Relaxed point defects in AsSb3S4Br3Cl (P1)

Each is one defect in a periodic cell, named by the atoms that it adds and removes. Nearby atoms may have rearranged, and its site needn't be the most stable one. Unless it was free, the lattice is the bulk crystal's, which may come from another functional.

Sb in place of one Br atom (As4Br11Cl4S16Sb13, charge +2), loosely relaxed in r2SCAN+rVV10:
48
Lattice="-8.1009 -7.921 -0.0059 -8.4396 7.9275 -0.0062 0.1959 -7.8732 -9.6376" pbc="T T T"
S -9.159 -11.815 -9.247
S -1.048 -7.845 -9.155
S -9.343 -8.037 -9.149
S -9.558 -3.865 -9.064
As -7.03 -11.386 -8.488
As -7.242 -7.468 -8.473
As -15.44 -7.521 -8.421
As -7.378 -3.6 -8.386
Br -12.262 -10.101 -8.084
Br -4.087 -6.116 -8.125
Br -3.943 -9.921 -8.021
Br -12.235 -6.273 -8.029
Cl -7.853 -10.071 -6.784
Cl -8.163 1.775 -6.759
Cl -8.201 -6.22 -6.724
Cl -8.28 -2.124 -6.709
Sb -3.139 -4.12 -6.529
Sb -11.092 -7.907 -6.311
Sb -11.303 -0.262 -6.345
Sb -11.237 -4.083 -6.107
S -5.134 -8.011 -5.3
S -13.586 -4.182 -5.348
S -5.35 -4.168 -5.344
S -5.252 -0.307 -5.285
S -10.758 -6.068 -4.473
S -10.881 -2.114 -4.477
S -2.483 -6.018 -4.446
S -2.49 -2.331 -4.432
Sb -9.32 3.741 -3.809
Sb -13.22 -2.133 -3.565
Sb -5.008 1.727 -3.578
Sb -4.873 -6.073 -3.547
Sb -4.883 -2.271 -3.524
Br -7.856 -4.129 -3.195
Br -8.052 0.04 -3.163
Br -7.864 -8.184 -3.141
Br -12.066 -4.108 -1.796
Br -3.855 -0.133 -1.752
Br -12.209 -0.24 -1.742
Br -3.931 -4.129 -1.522
Sb -9.098 -1.84 -1.379
Sb -8.979 -5.832 -1.345
Sb -0.97 -1.878 -1.189
Sb -9.548 2.164 -1.147
S -6.793 -1.935 -0.462
S -6.7 -6.059 -0.409
S -7.149 2.089 -0.409
S -7.084 5.734 -0.442

Sb in place of one Br atom (As4Br11Cl4S16Sb13, charge +4), loosely relaxed in r2SCAN+rVV10:
48
Lattice="-8.1009 -7.921 -0.0059 -8.4396 7.9275 -0.0062 0.1959 -7.8732 -9.6376" pbc="T T T"
S -9.118 -11.855 -9.168
S -9.299 -7.97 -9.179
S -0.978 -7.848 -9.167
S -9.551 -3.998 -9.122
Br -12.219 -10.787 -8.939
As -6.897 -11.708 -8.705
As -15.4 -7.367 -8.354
As -7.541 -3.617 -8.155
Br -3.828 -9.964 -8.05
Br -12.352 -6.04 -8.052
As -7.349 -8.001 -7.961
Br -3.881 -6.212 -7.968
Cl -8.026 -9.719 -6.657
Cl -8.309 -2.104 -6.659
Cl -8.174 1.809 -6.715
Cl -8.151 -6.382 -6.551
Sb -11.296 -4.02 -6.322
Sb -11.2 -0.089 -6.264
Sb -11.131 -7.985 -6.165
Sb -2.979 -4.093 -6.208
S -5.139 -8.03 -5.417
S -13.621 -4.084 -5.412
S -5.316 -4.044 -5.403
S -5.445 -0.207 -5.433
S -10.816 -6.117 -4.519
S -2.473 -5.932 -4.503
S -10.855 -2.191 -4.416
S -2.608 -2.04 -4.435
Sb -13.206 -2.012 -3.861
Sb -5.102 1.65 -3.791
Sb -4.803 -6.038 -3.564
Sb -4.949 -2.185 -3.586
Br -7.954 -4.116 -3.189
Br -7.973 -0.065 -3.101
Br -8.073 3.944 -3.127
Br -7.861 -8.029 -2.976
Br -12.167 0.022 -1.818
Br -3.941 -0.048 -1.752
Br -3.84 -4.069 -1.75
Sb -9.11 -5.886 -1.358
Sb -9.056 -1.985 -1.38
Sb -1.06 -1.895 -1.287
Sb -5.846 3.995 -1.331
Sb -9.18 1.938 -1.181
S -6.752 -2.091 -0.458
S -6.75 -5.858 -0.428
S -6.863 2.035 -0.262
S -7.184 5.832 -0.246

Sb in place of one Br atom (As4Br11Cl4S16Sb13, charge -2), relaxed in r2SCAN+rVV10:
48
Lattice="-8.1009 -7.921 -0.0059 -8.4396 7.9275 -0.0062 0.1959 -7.8732 -9.6376" pbc="T T T"
S -9.265 -11.893 -9.16
S -9.355 -7.963 -9.236
S -1.081 -7.902 -9.148
S -9.439 -3.953 -9.149
As -7.123 -11.453 -8.452
As -7.254 -7.551 -8.457
Sb -12.287 -6.066 -8.37
As -7.301 -3.516 -8.399
As -14.795 -7.115 -8.288
Br -4.098 -6.112 -8.055
Br -12.204 -10.075 -8.017
Br -4.009 -9.995 -8.038
Cl -8.048 -10.111 -6.728
Cl -8.185 -6.187 -6.721
Cl -8.162 -2.14 -6.745
Cl -8.014 1.861 -6.707
Sb -11.156 -7.873 -6.419
Sb -11.36 -4.16 -6.375
Sb -2.954 -8.034 -6.166
Sb -2.977 -4.038 -6.143
S -5.345 -4.162 -5.381
S -13.625 -4.09 -5.37
S -5.358 -0.169 -5.394
S -5.305 -8.06 -5.348
S -10.831 -6.015 -4.511
S -2.609 -6.079 -4.384
S -2.639 -2.255 -4.389
S -10.967 -1.965 -4.395
Sb -5.064 1.812 -3.696
Sb -4.956 -6.104 -3.6
Sb -4.96 -2.171 -3.638
Sb -13.257 -2.127 -3.594
Br -8.024 -3.984 -3.189
Br -8.091 -0.141 -3.171
Br -8.134 3.712 -3.17
Br -7.909 -8.05 -3.113
Br -12.135 -4.084 -1.75
Br -3.974 -0.144 -1.811
Br -3.906 -4.08 -1.713
Br -12.326 -0.112 -1.68
Sb -9.178 -2.043 -1.448
Sb -9.303 2.047 -1.315
Sb -0.95 -1.828 -1.197
Sb -9.183 -6.071 -1.118
S -6.782 -5.803 -0.429
S -6.904 -2.014 -0.428
S -6.998 1.883 -0.405
S -7.051 5.82 -0.402

Sb in place of one Br atom (As4Br11Cl4S16Sb13, charge -4), relaxed in r2SCAN+rVV10:
48
Lattice="-8.1009 -7.921 -0.0059 -8.4396 7.9275 -0.0062 0.1959 -7.8732 -9.6376" pbc="T T T"
S -9.348 -8.057 -9.193
S -1.01 -7.884 -9.154
S -9.079 -12.148 -9.102
S -9.455 -3.965 -9.141
As -7.145 -7.905 -8.677
As -6.847 -12.185 -8.469
Sb -12.177 -6.035 -8.472
As -7.347 -3.634 -8.324
As -14.8 -6.698 -8.188
Br -12.041 -10.114 -8.032
Br -3.944 -9.955 -8.035
Br -4.012 -6.059 -8.049
Cl -8.046 -10.426 -6.684
Cl -8.177 -2.189 -6.693
Cl -8.489 -6.072 -6.648
Sb -11.064 -7.75 -6.401
Sb -11.34 -4.115 -6.447
Sb -2.816 -3.985 -6.138
Sb -11.21 0.051 -6.124
Cl -8.793 1.477 -6.1
S -5.278 -4.088 -5.455
S -5.343 -0.111 -5.461
S -5.288 -8.007 -5.402
S -13.633 -4.098 -5.444
S -10.868 -5.962 -4.505
S -2.611 -2.171 -4.401
S -10.956 -1.938 -4.397
S -2.733 -6.029 -4.291
Sb -13.223 -6.055 -3.767
Sb -5.122 -6.045 -3.761
Sb -4.941 -2.117 -3.667
Sb -13.256 -2.021 -3.655
Br -7.936 -3.903 -3.19
Br -8.284 -0.088 -3.159
Br -7.839 -8.157 -3.122
Br -8.176 3.695 -3.105
Br -3.934 -0.107 -1.853
Br -12.15 -4.098 -1.786
Br -3.965 -3.966 -1.72
Br -12.424 -0.139 -1.684
Sb -9.105 -2.101 -1.333
Sb -9.283 1.94 -1.318
Sb -9.175 -6.129 -1.177
Sb -9.337 6.041 -1.149
S -6.666 -5.862 -0.668
S -6.834 -1.771 -0.511
S -6.994 1.816 -0.407
S -7.025 5.751 -0.289

Sb in place of one Br atom (As4Br11Cl4S16Sb13, charge +3, atomic moments summing to 0.5 μB), loosely relaxed in r2SCAN+rVV10:
48
Lattice="-8.1009 -7.921 -0.0059 -8.4396 7.9275 -0.0062 0.1959 -7.8732 -9.6376" pbc="T T T"
S -9.214 -11.859 -9.228
S -9.282 -7.939 -9.172
S -1.038 -7.849 -9.125
S -9.511 -4.043 -9.034
As -7.09 -11.457 -8.441
As -15.41 -7.486 -8.426
As -7.136 -7.508 -8.355
As -7.361 -3.611 -8.345
Br -12.301 -10.04 -8.163
Br -3.873 -9.931 -8.051
Br -12.296 -6.161 -8.056
Br -4.077 -6.153 -8.135
Cl -8.005 -10.073 -6.789
Cl -8.281 -2.153 -6.737
Cl -8.141 1.751 -6.739
Cl -8.073 -6.26 -6.648
Sb -3.238 -4.061 -6.598
Sb -11.164 -7.852 -6.371
Sb -11.299 -0.27 -6.349
Sb -11.213 -4.062 -6.106
S -5.416 -4.144 -5.378
S -5.122 -8.034 -5.297
S -13.57 -4.099 -5.319
S -5.312 -0.243 -5.333
S -10.76 -6.074 -4.492
S -2.471 -5.943 -4.474
S -2.607 -2.205 -4.531
S -10.841 -2.097 -4.469
Sb -1.095 -4.008 -3.736
Sb -4.987 -2.218 -3.591
Sb -13.181 -2.116 -3.571
Sb -4.994 1.753 -3.573
Sb -4.84 -6.053 -3.545
Br -7.951 -4.078 -3.178
Br -7.956 -0.125 -3.168
Br -7.905 -8.256 -3.102
Br -12.026 -4.132 -1.79
Br -3.881 -0.151 -1.783
Br -12.11 -0.082 -1.761
Br -3.913 -4.092 -1.612
Sb -9.051 -1.953 -1.445
Sb -9.049 -5.858 -1.312
Sb -0.986 -1.875 -1.154
Sb -9.312 1.953 -1.043
S -7.112 5.676 -0.451
S -6.737 -6.005 -0.416
S -6.804 -2.036 -0.411
S -6.95 1.977 -0.324

Sb in place of one Br atom (As4Br11Cl4S16Sb13, charge +1, atomic moments summing to 0.5 μB), loosely relaxed in r2SCAN+rVV10:
48
Lattice="-8.1009 -7.921 -0.0059 -8.4396 7.9275 -0.0062 0.1959 -7.8732 -9.6376" pbc="T T T"
S -9.173 -11.941 -9.205
S -1.02 -7.907 -9.212
S -9.553 -3.905 -9.096
S -9.343 -8.171 -9.035
As -7.047 -11.511 -8.457
As -15.418 -7.565 -8.499
As -7.367 -3.645 -8.451
As -7.258 -7.581 -8.376
Br -12.324 -10.032 -8.083
Br -12.3 -6.133 -8.064
Br -4.016 -6.094 -8.073
Br -3.907 -9.862 -8.016
Cl -8.247 -2.142 -6.765
Cl -8.119 1.696 -6.79
Cl -7.892 -10.235 -6.707
Cl -8.196 -6.25 -6.687
Sb -3.067 -3.957 -6.402
Sb -11.259 -0.192 -6.368
Sb -11.201 -7.945 -6.274
Sb -11.235 -4.098 -6.132
S -13.587 -4.11 -5.365
S -5.339 -4.129 -5.366
S -5.428 -0.141 -5.354
S -5.067 -7.921 -5.288
S -10.829 -6.048 -4.45
S -2.354 -5.828 -4.451
S -10.859 -2.096 -4.497
S -2.654 -2.093 -4.513
Sb -4.993 -2.074 -3.642
Sb -13.183 -2.031 -3.591
Sb -5.086 1.854 -3.593
Sb -8.89 3.564 -3.572
Sb -4.769 -5.924 -3.535
Br -7.889 -8.201 -3.167
Br -7.867 -4.162 -3.197
Br -8.075 -0.09 -3.089
Br -12.106 -4.081 -1.773
Br -3.953 -0.084 -1.771
Br -12.172 -0.193 -1.744
Br -3.9 -3.999 -1.597
Sb -9.014 -5.925 -1.363
Sb -1.012 -2.017 -1.313
Sb -9.12 -1.941 -1.295
Sb -9.515 2.062 -1.135
S -7.112 5.635 -0.559
S -6.712 -6.074 -0.47
S -6.808 -2.041 -0.404
S -7.151 1.952 -0.345

Sb in place of one Br atom (As4Br11Cl4S16Sb13, charge -1, atomic moments summing to 0.5 μB), loosely relaxed in r2SCAN+rVV10:
48
Lattice="-8.1009 -7.921 -0.0059 -8.4396 7.9275 -0.0062 0.1959 -7.8732 -9.6376" pbc="T T T"
S -9.286 -11.874 -9.195
S -9.341 -7.887 -9.213
S -1.078 -7.874 -9.204
S -9.413 -3.929 -9.195
As -15.391 -7.427 -8.465
As -7.147 -11.462 -8.446
As -7.222 -7.477 -8.429
As -7.287 -3.499 -8.424
Sb -12.514 -6.108 -8.163
Br -12.188 -10.085 -8.01
Br -3.961 -9.997 -8.028
Br -4.09 -6.102 -8.007
Cl -8.153 -2.133 -6.76
Cl -8.04 -10.154 -6.736
Cl -8.138 -6.125 -6.726
Cl -8.232 1.786 -6.745
Sb -11.151 -7.915 -6.415
Sb -11.288 -4.151 -6.414
Sb -2.979 -4.06 -6.118
Sb -11.356 -0.104 -6.146
S -13.577 -4.119 -5.402
S -5.346 -0.177 -5.382
S -5.267 -8.066 -5.324
S -5.341 -4.144 -5.332
S -10.787 -6.028 -4.534
S -2.568 -6.073 -4.364
S -2.613 -2.252 -4.359
S -10.908 -1.976 -4.396
Sb -13.097 -6.1 -3.691
Sb -13.203 -2.134 -3.646
Sb -4.927 -2.15 -3.638
Sb -4.9 -6.096 -3.541
Br -7.92 -8.058 -3.173
Br -8.033 -4.018 -3.152
Br -8.048 -0.118 -3.141
Br -8.107 3.813 -3.148
Br -3.895 -0.133 -1.758
Br -12.101 -4.084 -1.74
Br -3.891 -4.138 -1.624
Br -12.272 -0.081 -1.629
Sb -9.185 -1.96 -1.385
Sb -9.209 -5.909 -1.288
Sb -0.915 -1.884 -1.328
Sb -9.254 2.051 -1.335
S -6.856 -5.95 -0.463
S -6.898 -2.02 -0.399
S -6.953 1.924 -0.402
S -7.041 5.907 -0.411

Sb in place of one Br atom (As4Br11Cl4S16Sb13, charge -3, atomic moments summing to 0.5 μB), loosely relaxed in r2SCAN+rVV10:
48
Lattice="-8.1009 -7.921 -0.0059 -8.4396 7.9275 -0.0062 0.1959 -7.8732 -9.6376" pbc="T T T"
S -9.34 -11.938 -9.179
S -9.355 -8.03 -9.226
S -1 -7.975 -9.121
S -9.37 -3.962 -9.112
Sb -12.086 -6.098 -8.485
As -7.215 -11.57 -8.434
As -7.254 -7.67 -8.432
As -7.216 -3.505 -8.391
As -14.53 -6.987 -8.306
Br -12.194 -10.089 -7.999
Br -3.984 -10.003 -8.048
Br -4.025 -6.121 -8.049
Cl -8.137 -10.12 -6.71
Cl -8.191 -6.258 -6.726
Cl -8.074 -2.162 -6.731
Sb -11.37 -4.121 -6.468
Sb -11.118 -7.868 -6.412
Cl -8.84 1.911 -6.443
Sb -2.894 -4.076 -6.126
Sb -11.231 0.024 -6.147
S -13.641 -4.128 -5.453
S -5.245 -8.041 -5.384
S -5.333 -4.182 -5.401
S -5.353 -0.14 -5.447
S -10.822 -6.004 -4.552
S -2.616 -2.25 -4.376
S -10.918 -1.962 -4.402
S -2.675 -6.053 -4.322
Sb -13.169 -6.083 -3.793
Sb -5.069 -6.097 -3.684
Sb -4.933 -2.174 -3.633
Sb -13.205 -2.082 -3.626
Br -8.023 -3.996 -3.199
Br -7.884 -8.086 -3.109
Br -8.065 -0.191 -3.138
Br -8.099 3.671 -3.105
Br -12.129 -4.088 -1.779
Br -3.975 -0.179 -1.832
Br -3.954 -4.044 -1.696
Br -12.344 -0.173 -1.681
Sb -9.181 -2.109 -1.472
Sb -0.915 -1.884 -1.194
Sb -9.286 2.003 -1.241
Sb -9.156 -6.143 -1.063
S -6.751 -5.739 -0.457
S -6.93 -2.087 -0.368
S -6.978 1.771 -0.368
S -7.006 5.793 -0.419

Sb in place of one Cl atom (As4Br12Cl3S16Sb13, charge +2), loosely relaxed in r2SCAN+rVV10:
48
Lattice="-8.1009 -7.921 -0.0059 -8.4396 7.9275 -0.0062 0.1959 -7.8732 -9.6376" pbc="T T T"
S -9.284 -11.897 -9.128
S -1.079 -7.924 -9.114
S -9.077 -7.79 -9.107
S -9.245 -4.228 -9.008
As -6.806 -7.313 -8.693
As -7.054 -3.467 -8.484
As -7.111 -11.476 -8.373
As -15.455 -7.46 -8.372
Br -12.281 -10.076 -8.016
Br -4.002 -10.082 -8.006
Br -12.388 -6.114 -8.005
Br -4.054 -6.063 -8.049
Sb -8.821 -6.058 -7.351
Cl -7.991 -10.048 -6.777
Cl -8.069 -2.246 -6.782
Cl -8.296 1.773 -6.715
Sb -2.993 -8.009 -6.178
Sb -3.062 -4.07 -6.172
Sb -11.415 -4.024 -6.181
Sb -11.325 -8.058 -6.127
S -5.31 -8.075 -5.276
S -5.375 -4.178 -5.254
S -13.696 -4.119 -5.262
S -5.525 -0.207 -5.249
S -10.962 -2.071 -4.455
S -10.875 -6.095 -4.449
S -2.546 -6.079 -4.427
S -2.703 -2.123 -4.411
Sb -4.824 -6.148 -3.462
Sb -5.011 -2.211 -3.51
Sb -13.27 -2.127 -3.536
Sb -5.075 1.783 -3.53
Br -8.143 -4.032 -3.182
Br -8.231 3.889 -3.209
Br -8.01 -8.134 -3.14
Br -8.096 -0.158 -3.147
Br -12.031 -4.063 -1.739
Br -3.768 -4.14 -1.678
Br -3.926 -0.172 -1.662
Br -12.135 -0.136 -1.677
Sb -9.113 -2.258 -1.452
Sb -9.14 1.939 -1.539
Sb -0.907 -1.833 -1.343
Sb -9.214 -5.968 -1.137
S -6.793 2.091 -0.685
S -6.862 -2.203 -0.464
S -7.035 5.955 -0.452
S -6.839 -6.008 -0.398

Sb in place of one Cl atom (As4Br12Cl3S16Sb13, charge +4), loosely relaxed in r2SCAN+rVV10:
48
Lattice="-8.1009 -7.921 -0.0059 -8.4396 7.9275 -0.0062 0.1959 -7.8732 -9.6376" pbc="T T T"
S -9.292 -11.861 -9.168
S -9.175 -4.133 -9.239
S -9.162 -7.904 -9.118
S -1.073 -7.912 -9.107
As -6.868 -7.88 -8.858
As -15.467 -7.449 -8.373
As -7.063 -3.427 -8.403
As -7.168 -11.488 -8.331
Br -12.066 -6.062 -8.298
Br -3.902 -10.079 -7.957
Br -4.033 -6.073 -7.979
Br -12.257 -10.024 -7.931
Sb -9.604 -5.946 -7.599
Cl -8.088 -2.238 -6.767
Cl -7.982 -10.145 -6.709
Cl -8.3 1.871 -6.745
Sb -2.966 -7.902 -6.182
Sb -3.07 -4.075 -6.198
Sb -11.343 -3.84 -6.022
Sb -11.192 -8.173 -5.901
S -5.285 -8.059 -5.27
S -13.631 -4.136 -5.286
S -5.435 -0.125 -5.269
S -5.379 -4.15 -5.235
S -2.557 -6.021 -4.405
S -10.939 -2.041 -4.363
S -10.809 -6.071 -4.341
S -2.67 -2.145 -4.318
Sb -4.868 -6.108 -3.512
Sb -13.296 -2.075 -3.493
Sb -5.04 1.815 -3.534
Sb -5.016 -2.206 -3.43
Br -8.144 -0.221 -3.288
Br -8.108 3.81 -3.214
Br -7.96 -8.107 -3.138
Br -8.091 -3.964 -3.089
Br -3.865 -4.034 -1.682
Br -12.129 -0.191 -1.708
Sb -9.033 1.846 -1.689
Br -12.055 -4.021 -1.648
Br -3.862 -0.197 -1.641
Sb -9.354 -2.23 -1.518
Sb -0.888 -1.804 -1.328
Sb -9.19 -5.971 -1.176
S -6.763 1.678 -0.655
S -6.96 -2.009 -0.453
S -6.814 -6 -0.391
S -7.012 5.967 -0.399

Sb in place of one Cl atom (As4Br12Cl3S16Sb13, charge +6), loosely relaxed in r2SCAN+rVV10:
48
Lattice="-8.1009 -7.921 -0.0059 -8.4396 7.9275 -0.0062 0.1959 -7.8732 -9.6376" pbc="T T T"
S -9.346 -12.031 -9.163
S -1.097 -7.857 -9.21
S -9.157 -4.085 -9.019
As -7.116 -12.058 -8.57
As -15.453 -7.479 -8.497
As -7.074 -3.085 -8.492
Br -4.086 -10.055 -8.083
Br -12.142 -9.819 -8.111
S -9.326 -7.832 -8.057
Br -12.227 -6.193 -8.135
Br -4.13 -5.95 -8.02
As -7.044 -8.798 -7.95
Sb -7.962 -5.774 -7.593
Cl -8.031 -1.931 -6.815
Cl -8.303 1.797 -6.804
Cl -7.916 -10.369 -6.513
Sb -11.394 -7.99 -6.291
Sb -3.05 -4.107 -6.28
Sb -11.367 -3.877 -6.319
Sb -2.99 -7.922 -6.247
S -13.624 -4.154 -5.355
S -5.301 -7.987 -5.304
S -5.346 -3.998 -5.306
S -5.544 -0.067 -5.318
S -10.737 -6.149 -4.695
S -2.609 -1.87 -4.639
S -2.525 -5.995 -4.507
S -10.93 -2.008 -4.543
Sb -13.071 -6.028 -3.7
Sb -4.888 -2.072 -3.594
Sb -13.246 -2.001 -3.628
Sb -4.817 -5.988 -3.521
Br -7.977 -8.016 -3.183
Br -8.175 -3.787 -3.082
Br -8.11 -0.12 -3.083
Br -7.998 3.589 -2.978
Br -3.697 -4.017 -1.805
Br -12.184 -0.075 -1.808
Br -11.945 -3.978 -1.734
Br -3.718 -0.131 -1.682
Sb -9.117 1.811 -1.495
Sb -9.471 -2.282 -1.378
Sb -0.988 -1.718 -1.444
Sb -9.39 -6.004 -1.335
S -15.148 -1.728 -0.562
S -6.89 -5.888 -0.545
S -7.086 -2.152 -0.238
S -7.097 1.287 -0.03

Sb in place of one Cl atom (As4Br12Cl3S16Sb13, charge -2), loosely relaxed in r2SCAN+rVV10:
48
Lattice="-8.1009 -7.921 -0.0059 -8.4396 7.9275 -0.0062 0.1959 -7.8732 -9.6376" pbc="T T T"
S -9.308 -12 -9.244
S -9.25 -8.032 -9.195
S -1.095 -7.967 -9.23
S -9.469 -3.998 -9.186
As -15.424 -7.833 -8.69
As -7.177 -11.741 -8.475
As -7.153 -7.605 -8.344
Br -12.139 -10.016 -8.057
Br -12.29 -6.07 -8.092
Br -3.95 -10.02 -8.03
Br -3.983 -6.076 -8.034
As -7.5 -4.097 -8.024
Cl -8.061 -10.157 -6.768
Cl -8.57 1.855 -6.675
Cl -8.342 -2.322 -6.599
Sb -10.955 -7.685 -6.312
Sb -8.123 -6.087 -6.341
Sb -2.878 -3.854 -6.258
Sb -2.781 -7.824 -6.216
Sb -11.258 -3.896 -6.239
S -5.154 -8.022 -5.383
S -13.627 -4.064 -5.378
S -5.243 -4.032 -5.424
S -5.402 -0.06 -5.392
S -10.904 -5.95 -4.452
S -2.553 -5.974 -4.453
S -10.911 -2.059 -4.452
S -2.582 -1.997 -4.488
Sb -4.916 -6 -3.683
Sb -4.928 -1.994 -3.695
Sb -5.193 1.852 -3.701
Sb -13.239 -2.063 -3.593
Br -7.97 -7.986 -3.268
Br -8.005 -4.145 -3.221
Br -8.025 -0.147 -3.07
Br -8.076 3.85 -3.048
Br -3.83 -4.092 -1.771
Br -12.177 -0.084 -1.779
Br -12.188 -4.011 -1.727
Br -3.976 -0.107 -1.731
Sb -9.103 -6.041 -1.439
Sb -9.17 -2.1 -1.303
Sb -9.236 1.909 -1.252
Sb -9.301 5.885 -1.29
S -6.806 -6.078 -0.485
S -6.871 -2.345 -0.455
S -7.033 6.144 -0.44
S -6.951 1.963 -0.279

Sb in place of one Cl atom (As4Br12Cl3S16Sb13, charge -4), loosely relaxed in r2SCAN+rVV10:
48
Lattice="-8.1009 -7.921 -0.0059 -8.4396 7.9275 -0.0062 0.1959 -7.8732 -9.6376" pbc="T T T"
S -9.362 -11.995 -9.264
S -1.129 -7.976 -9.224
S -9.285 -7.966 -9.13
S -9.472 -3.993 -9.147
As -15.455 -7.777 -8.7
As -7.191 -11.836 -8.526
Br -12.776 -5.693 -8.5
As -7.158 -7.57 -8.325
Br -4.06 -6.061 -8.073
Br -12.107 -9.922 -7.98
Br -4.008 -9.915 -8.035
As -7.471 -4.007 -8.035
Cl -8.051 -10.219 -6.752
Cl -8.499 1.871 -6.768
Cl -8.196 -2.224 -6.642
Sb -11.302 -4.597 -6.507
Sb -7.958 -5.993 -6.262
Sb -2.865 -3.862 -6.253
Sb -10.649 -7.343 -6.193
Sb -11.295 -0.147 -6.246
S -5.235 -4.035 -5.451
S -5.201 -8.041 -5.394
S -13.595 -4.286 -5.351
S -5.274 0.002 -5.34
S -2.526 -6.018 -4.491
S -10.879 -2.001 -4.485
S -2.547 -2.168 -4.416
S -10.768 -5.862 -4.136
Sb -4.833 -6.028 -3.694
Sb -13.136 -2.158 -3.679
Sb -4.877 -2.027 -3.725
Sb -5.135 1.78 -3.623
Br -8.017 -7.969 -3.259
Br -8.029 -4.093 -3.185
Br -8.041 -0.098 -3.041
Br -8.049 3.822 -3.008
Br -3.856 -4.077 -1.789
Br -3.953 -0.229 -1.656
Br -12.249 -0.04 -1.731
Br -12.188 -3.896 -1.647
Sb -9.221 -6.053 -1.509
Sb -9.253 1.889 -1.269
Sb -9.332 5.884 -1.261
Sb -9.203 -2.103 -1.241
S -6.904 -6.019 -0.533
S -7.055 6.173 -0.461
S -6.902 -2.32 -0.439
S -6.969 1.948 -0.291

Sb in place of one Cl atom (As4Br12Cl3S16Sb13, charge +1, atomic moments summing to 0.5 μB), loosely relaxed in r2SCAN+rVV10:
48
Lattice="-8.1009 -7.921 -0.0059 -8.4396 7.9275 -0.0062 0.1959 -7.8732 -9.6376" pbc="T T T"
S -9.314 -12.01 -9.154
S -1.09 -7.978 -9.162
S -9.387 -3.926 -9.224
S -9.035 -7.578 -8.919
As -6.688 -7.307 -8.717
As -7.231 -3.521 -8.512
As -15.482 -7.557 -8.401
As -7.188 -11.589 -8.348
Br -4.047 -6.059 -8.069
Br -12.279 -10.08 -8.032
Br -3.992 -10.079 -8.015
Br -12.385 -6.113 -8.02
Sb -8.327 -6.235 -6.921
Cl -8.087 -10.127 -6.767
Cl -8.188 -2.195 -6.781
Cl -8.311 1.688 -6.691
Sb -11.307 -8.033 -6.157
Sb -2.933 -8.003 -6.176
Sb -11.368 -4.034 -6.249
Sb -3.066 -4.042 -6.195
S -5.27 -8.075 -5.319
S -5.388 -4.171 -5.285
S -13.658 -4.099 -5.311
S -5.523 -0.202 -5.278
S -10.88 -6.094 -4.458
S -10.945 -2.068 -4.479
S -2.544 -6.072 -4.433
S -2.732 -2.113 -4.422
Sb -5.058 -2.178 -3.55
Sb -13.266 -2.126 -3.578
Sb -5.092 1.805 -3.554
Sb -4.835 -6.163 -3.487
Br -7.93 -8.026 -3.214
Br -8.157 -3.993 -3.169
Br -8.23 3.915 -3.239
Br -8.045 -0.204 -3.019
Br -12.03 -4.062 -1.782
Br -3.82 -4.137 -1.692
Br -12.136 -0.125 -1.696
Br -4.023 -0.136 -1.677
Sb -9.116 -2.265 -1.396
Sb -0.898 -1.982 -1.394
Sb -9.197 2.052 -1.34
Sb -9.179 -6.09 -1.215
S -6.811 2.248 -0.618
S -7.031 5.952 -0.47
S -6.835 -6.055 -0.389
S -6.892 -2.27 -0.385

Sb in place of one Cl atom (As4Br12Cl3S16Sb13, charge +3, atomic moments summing to 0.6 μB), loosely relaxed in r2SCAN+rVV10:
48
Lattice="-8.1009 -7.921 -0.0059 -8.4396 7.9275 -0.0062 0.1959 -7.8732 -9.6376" pbc="T T T"
S -9.222 -7.888 -9.192
S -9.273 -11.867 -9.15
S -1.052 -7.903 -9.104
S -9.221 -4.167 -9.148
As -6.967 -7.635 -8.777
As -7.072 -3.452 -8.459
As -7.122 -11.46 -8.365
As -15.434 -7.436 -8.389
Br -12.09 -6.057 -8.116
Br -3.947 -10.067 -7.961
Br -12.258 -10.032 -7.951
Br -4.038 -6.093 -7.99
Sb -9.239 -6.055 -7.51
Cl -8.032 -2.265 -6.772
Cl -7.972 -10.103 -6.745
Cl -8.264 1.842 -6.744
Sb -2.964 -7.983 -6.183
Sb -3.068 -4.079 -6.18
Sb -11.336 -3.949 -6.062
Sb -11.26 -8.125 -5.988
S -5.279 -8.07 -5.264
S -13.647 -4.142 -5.281
S -5.486 -0.143 -5.263
S -5.378 -4.161 -5.248
S -10.843 -6.068 -4.378
S -2.565 -6.05 -4.408
S -10.938 -2.066 -4.375
S -2.679 -2.133 -4.357
Sb -4.867 -6.118 -3.494
Sb -5.004 -2.208 -3.454
Sb -13.267 -2.109 -3.497
Sb -5.074 1.812 -3.549
Br -8.153 -0.2 -3.252
Br -8.155 3.846 -3.213
Br -8.004 -8.115 -3.142
Br -8.093 -4.017 -3.126
Br -3.839 -4.052 -1.67
Br -12.073 -4.045 -1.657
Br -12.159 -0.167 -1.684
Br -3.875 -0.191 -1.654
Sb -9.104 1.906 -1.66
Sb -9.253 -2.22 -1.474
Sb -0.915 -1.805 -1.318
Sb -9.179 -5.944 -1.176
S -6.801 1.802 -0.678
S -6.804 -6.001 -0.419
S -6.933 -2.041 -0.445
S -7.026 5.96 -0.437
